Relaxed structures: Fm-3m Pt(100) on P42/nmc ZrO2(001)

8 cells of Pt(100) on 5 of ZrO2(001), with [010] along [120]; the film is strained by +2.2% and +2.2% in the plane and −3.6% along its normal. The learned potential PET-MAD placed the film on the substrate, for up to three pairs of terminations. DFT then relaxed up to 6 Å on each side of the interface, with the rest of the substrate held and the rest of the film rigid, and the same atoms of each slab alone.

The interface (O70Pt48Zr35), relaxed in r2SCAN+rVV10:
153
Lattice="3.5958 7.1917 0 -7.1917 3.5958 0 0 0 43.2" pbc="T T F"
O -5.412 3.603 7.227
O -1.817 3.603 7.227
O 1.779 3.603 7.227
O -1.817 7.199 7.227
O 1.779 7.199 7.227
Zr -1.815 1.804 8.175
Zr -5.41 5.4 8.175
Zr -1.815 5.4 8.175
Zr 1.781 5.4 8.175
Zr -1.815 8.995 8.175
O -3.612 1.808 9.112
O -0.016 1.808 9.112
O -3.612 5.404 9.112
O -0.016 5.404 9.112
O -3.612 9 9.112
O -5.41 3.605 9.844
O -1.815 3.605 9.844
O 1.781 3.605 9.844
O -1.815 7.201 9.844
O 1.781 7.201 9.844
Zr -3.615 3.597 10.814
Zr -0.019 3.597 10.814
Zr -3.615 7.193 10.814
Zr -0.019 7.193 10.814
Zr 3.577 7.193 10.814
O -0.006 1.799 11.82
O -3.602 5.395 11.82
O -0.006 5.395 11.82
O -3.602 8.991 11.82
O -0.006 8.991 11.82
O -5.395 3.596 12.424
O -1.799 3.596 12.424
O 1.796 3.596 12.424
O -1.8 7.192 12.424
O 1.796 7.192 12.424
Zr -1.798 1.798 13.434
Zr -5.394 5.394 13.434
Zr -1.798 5.394 13.434
Zr 1.798 5.394 13.434
Zr -1.798 8.99 13.434
O -3.596 1.798 14.475
O 0 1.798 14.475
O -3.596 5.394 14.475
O 0 5.394 14.475
O -3.596 8.99 14.475
O -5.394 3.596 14.993
O -1.798 3.596 14.993
O 1.798 3.596 14.993
O -1.798 7.192 14.993
O 1.798 7.192 14.993
Zr 0 0 16.034
Zr -3.596 3.596 16.034
Zr 0 3.596 16.034
Zr -3.596 7.192 16.034
Zr 0 7.192 16.034
O -3.596 1.798 17.076
O 0 1.798 17.076
O -3.596 5.394 17.076
O 0 5.394 17.076
O -3.596 8.99 17.076
O -5.394 3.596 17.594
O -1.798 3.596 17.594
O 1.798 3.596 17.594
O -1.798 7.192 17.594
O 1.798 7.192 17.594
Zr -1.798 1.798 18.635
Zr -5.394 5.394 18.635
Zr -1.798 5.394 18.635
Zr 1.798 5.394 18.635
Zr -1.798 8.99 18.635
O 0.003 1.798 19.646
O 0.006 5.389 19.641
O -3.598 5.378 19.674
O -3.602 9.003 19.685
O -0.006 8.979 19.652
O -5.406 3.593 20.223
O -1.807 3.577 20.239
O 1.801 3.607 20.213
O -1.817 7.201 20.228
O 1.795 7.188 20.214
Zr 0.005 3.62 21.214
Zr -0.005 7.175 21.238
Zr 3.589 7.18 21.223
Zr -3.613 3.638 21.274
Zr -3.591 7.235 21.26
O -0.337 5.383 22.142
O -0.055 1.789 22.207
O -0.069 8.971 22.233
O -3.637 5.47 22.271
O -3.569 9.02 22.312
O 1.733 3.698 22.84
O 1.68 7.097 22.837
O -5.284 3.668 22.862
O -2.018 3.586 22.959
O -1.919 7.241 22.968
Zr -1.872 1.73 23.756
Zr -1.826 5.417 23.832
Zr -5.46 5.488 23.799
Zr -1.78 9.063 23.863
Zr 1.988 5.402 24.021
O -0.086 2.138 24.619
O 0.025 5.345 24.63
O -3.455 9.95 24.67
O 0.012 8.652 24.777
O -3.692 5.366 24.929
Pt -4.327 7.13 26.036
Pt -6.004 3.194 26.45
Pt -2.416 1.332 26.525
Pt 0.42 2.424 26.542
Pt -3.344 4.003 26.511
Pt -0.777 5.014 26.509
Pt -1.732 7.701 26.556
Pt 1.938 5.916 26.761
Pt -0.721 0.589 28.413
Pt -4.321 2.34 28.411
Pt -1.598 3.255 28.424
Pt -5.2 4.979 28.398
Pt -2.567 5.89 28.4
Pt 1.09 4.045 28.486
Pt 0.099 6.814 28.482
Pt -3.435 8.559 28.451
Pt -2.541 1.428 30.305
Pt 0.166 2.296 30.322
Pt -6.148 3.203 30.326
Pt -3.436 4.122 30.308
Pt 1.98 5.904 30.301
Pt -4.314 6.764 30.33
Pt -1.642 7.721 30.31
Pt -0.719 5.005 30.352
Pt -0.729 0.504 32.183
Pt -4.325 2.302 32.183
Pt -1.628 3.201 32.183
Pt 1.069 4.1 32.183
Pt -5.224 4.999 32.183
Pt -2.527 5.898 32.183
Pt 0.17 6.797 32.183
Pt -3.426 8.595 32.183
Pt -2.526 1.403 34.074
Pt 0.171 2.302 34.074
Pt -6.121 3.201 34.074
Pt -3.424 4.1 34.074
Pt -0.728 4.999 34.074
Pt 1.969 5.898 34.074
Pt -4.323 6.797 34.074
Pt -1.626 7.696 34.074
Pt -0.728 0.506 35.917
Pt -4.324 2.304 35.917
Pt -1.627 3.203 35.917
Pt 1.07 4.102 35.917
Pt -5.223 5.001 35.917
Pt -2.526 5.9 35.917
Pt 0.171 6.799 35.917
Pt -3.425 8.597 35.917

The strained slab of Fm-3m Pt(100) alone (Pt48), relaxed in r2SCAN+rVV10:
48
Lattice="3.5958 7.1917 0 -7.1917 3.5958 0 0 0 22.4" pbc="T T F"
Pt -2.541 1.404 6.581
Pt 0.156 2.303 6.581
Pt -6.137 3.201 6.581
Pt -3.44 4.1 6.581
Pt -0.743 4.999 6.581
Pt 1.953 5.899 6.581
Pt -4.339 6.797 6.581
Pt -1.643 7.697 6.581
Pt -0.743 0.505 8.403
Pt -4.34 2.302 8.403
Pt -1.642 3.201 8.403
Pt 1.054 4.101 8.403
Pt -5.238 4.999 8.403
Pt -2.541 5.898 8.403
Pt 0.155 6.798 8.403
Pt -3.441 8.595 8.403
Pt -2.542 1.403 10.266
Pt 0.156 2.302 10.266
Pt -6.138 3.201 10.266
Pt -3.44 4.1 10.266
Pt -0.744 4.999 10.266
Pt 1.953 5.899 10.266
Pt -4.339 6.797 10.266
Pt -1.643 7.696 10.266
Pt -0.744 0.504 12.145
Pt -4.34 2.302 12.145
Pt -1.643 3.201 12.145
Pt 1.054 4.1 12.145
Pt -5.238 4.999 12.145
Pt -2.541 5.898 12.145
Pt 0.155 6.797 12.145
Pt -3.441 8.595 12.145
Pt -2.54 1.403 14.035
Pt 0.157 2.302 14.035
Pt -6.136 3.201 14.035
Pt -3.439 4.1 14.035
Pt -0.742 4.999 14.035
Pt 1.955 5.898 14.035
Pt -4.338 6.797 14.035
Pt -1.641 7.696 14.035
Pt -0.742 0.506 15.879
Pt -4.338 2.304 15.879
Pt -1.641 3.203 15.879
Pt 1.056 4.102 15.879
Pt -5.237 5.001 15.879
Pt -2.54 5.9 15.879
Pt 0.157 6.799 15.879
Pt -3.439 8.597 15.879
